Relaxed point defects in Ti6N5 (C2/m)

Each is one defect in a periodic cell, named by the atoms that it adds and removes. Nearby atoms may have rearranged, and its site needn't be the most stable one. Unless it was free, the lattice is the bulk crystal's, which may come from another functional.

Cu in place of one Ti atom (CuN40Ti47), relaxed in r2SCAN:
88
Lattice="-10.366 0 0.0089 3.4635 0 -9.771 3.4513 -8.9632 4.881" pbc="T T T"
Ti -5.989 -1.581 -8.503
Ti -0.825 -1.563 -8.518
N -2.581 -4.481 -7.316
N 2.599 -4.473 -7.323
N -5.172 -2.997 -7.311
N 0.005 -2.991 -7.319
N -2.589 -1.478 -7.316
N 2.597 -1.478 -7.318
N -5.15 -0.01 -7.276
Ti -4.229 -4.461 -6.177
Ti 0.954 -4.477 -6.158
Ti -1.757 -6.054 -6.099
Ti 3.424 -6.042 -6.125
Ti -1.758 -2.912 -6.109
Ti 3.419 -2.904 -6.114
Ti -4.341 -1.591 -6.101
Ti 0.827 -1.564 -6.11
N -0.824 -7.465 -4.896
N 4.322 -7.47 -4.88
N 1.728 -5.961 -4.882
N -3.454 -5.94 -4.888
N -3.433 -3.008 -4.868
N 1.733 -2.991 -4.878
N -6.035 -1.484 -4.875
N -0.861 -1.479 -4.873
Cu -2.885 -8.002 -4.09
Ti 5.079 -8.955 -3.582
Ti -0.116 -8.933 -3.596
Ti 2.629 -7.383 -3.645
Ti -5.102 -6.064 -3.637
Ti 0.01 -6.051 -3.647
Ti -2.658 -4.522 -3.589
Ti 2.514 -4.479 -3.599
Ti -5.128 -2.919 -3.641
Ti 0.048 -2.905 -3.634
Ti -7.723 -1.561 -3.637
Ti -2.545 -1.568 -3.629
N 3.442 -8.955 -2.431
N -4.354 -7.476 -2.394
N 0.851 -7.469 -2.446
N 3.459 -5.962 -2.443
N -1.702 -5.908 -2.407
N -4.301 -4.491 -2.437
N 0.867 -4.472 -2.44
N -6.897 -2.994 -2.435
N -1.714 -2.991 -2.427
N -4.308 -1.483 -2.436
N 0.877 -1.473 -2.434
Ti 1.805 -8.956 -1.274
Ti -3.35 -8.944 -1.29
Ti -0.937 -7.359 -1.286
Ti -3.477 -6.064 -1.27
Ti -5.945 -4.485 -1.275
Ti -0.749 -4.441 -1.254
Ti 4.244 -7.386 -1.222
Ti 1.675 -6.039 -1.242
Ti -3.481 -2.91 -1.229
Ti 1.707 -2.902 -1.235
Ti -6.07 -1.573 -1.233
Ti -0.89 -1.548 -1.228
N -2.587 -7.47 -0.004
N 2.575 -7.471 0.009
N -5.177 -5.963 0.002
N -0.003 -5.959 -0.002
N -5.175 -2.993 0.007
N 0.011 -2.968 0.017
N -7.765 -1.475 0.012
N -2.589 -1.476 0.013
Ti -4.281 -7.385 1.241
Ti 0.898 -7.382 1.239
Ti -6.875 -6.043 1.25
Ti -1.691 -6.038 1.234
Ti -6.861 -2.904 1.248
Ti -1.804 -8.957 1.277
Ti 3.373 -8.955 1.286
Ti -4.401 -4.48 1.284
Ti 0.782 -4.468 1.286
Ti -1.695 -2.904 1.251
N -3.44 -8.956 2.439
N 1.73 -8.95 2.448
N -0.854 -7.474 2.435
N -3.452 -5.964 2.446
N 1.723 -5.952 2.439
N -6.042 -7.47 2.454
Ti 0.09 -8.959 3.612
Ti -5.066 -8.949 3.607
Ti -2.598 -7.387 3.623
Ti 2.551 -7.368 3.644

Cu in place of one N atom (CuN39Ti48), relaxed in r2SCAN:
88
Lattice="-10.366 0 0.0089 3.4635 0 -9.771 3.4513 -8.9632 4.881" pbc="T T T"
Ti -6.004 -1.569 -8.529
Ti -0.83 -1.556 -8.515
Ti 1.65 -0.022 -8.479
N -5.177 -2.994 -7.321
N 0.006 -2.994 -7.326
N -2.585 -1.48 -7.324
N 2.598 -1.488 -7.328
N -5.177 -0.001 -7.326
N 0.007 -0.001 -7.321
Ti 0.958 -4.482 -6.165
Ti -6.821 -0.022 -6.169
Ti -1.745 -6.056 -6.135
Ti 3.422 -6.043 -6.134
Ti -4.234 -4.482 -6.135
Ti -1.745 -2.907 -6.135
Ti 3.422 -2.92 -6.134
Ti -4.34 -1.556 -6.133
Ti 0.833 -1.569 -6.118
N -0.857 -7.484 -4.885
N 4.302 -7.513 -4.906
N -3.439 -5.985 -4.899
N 1.733 -5.966 -4.887
N -3.439 -2.978 -4.899
N 1.733 -2.997 -4.887
N -0.857 -1.479 -4.885
N -6.064 -1.45 -4.897
Ti -5.185 -6.168 -3.727
Ti 0.054 -6.056 -3.653
Ti -2.5 -4.482 -3.729
Ti 0.054 -2.908 -3.653
Ti -5.185 -2.795 -3.727
Ti -0.086 -8.962 -3.609
Ti -2.554 -7.388 -3.642
Ti 2.612 -7.404 -3.646
Ti 2.529 -4.482 -3.605
Ti -7.754 -1.559 -3.637
Ti -2.554 -1.575 -3.642
Ti -0.086 -0.001 -3.609
N -4.317 -7.499 -2.438
N 0.866 -7.48 -2.443
N -1.708 -5.982 -2.441
N 3.44 -5.982 -2.445
Cu -4.317 -4.482 -2.438
N 0.866 -4.482 -2.443
N -6.926 -2.981 -2.436
N -1.708 -2.981 -2.441
N -4.317 -1.464 -2.438
N 0.866 -1.483 -2.443
Ti 1.818 -8.962 -1.277
Ti -0.798 -4.482 -1.28
Ti -8.548 -0.001 -1.268
Ti -0.88 -7.404 -1.239
Ti 4.286 -7.388 -1.243
Ti 1.678 -6.056 -1.233
Ti 1.678 -2.908 -1.233
Ti -6.08 -1.575 -1.234
Ti -0.88 -1.559 -1.239
Ti -3.449 -6.168 -1.149
Ti -6.134 -4.482 -1.148
Ti -3.449 -2.795 -1.149
N -2.57 -7.513 0.021
N 2.589 -7.484 0
N -5.195 -5.985 0.022
N -0.002 -5.966 0.001
N -5.195 -2.978 0.022
N -0.002 -2.997 0.001
N -7.777 -1.479 0.009
N -2.57 -1.45 0.021
Ti 0.898 -7.395 1.233
Ti -1.69 -6.043 1.249
Ti -1.69 -2.92 1.249
Ti -1.813 -8.942 1.292
Ti -4.294 -7.408 1.256
Ti -6.889 -6.056 1.259
Ti -4.4 -4.482 1.259
Ti 0.774 -4.482 1.28
Ti -6.889 -2.907 1.259
N -3.457 -8.962 2.45
N 1.725 -8.962 2.436
N -6.049 -7.483 2.447
N -0.866 -7.475 2.443
N -3.457 -5.97 2.445
N 1.725 -5.97 2.441
N -6.049 -4.482 2.447
N -0.866 -4.482 2.443
Ti 0.082 -8.942 3.593
Ti 2.562 -7.408 3.629
Ti -2.63 -7.395 3.653
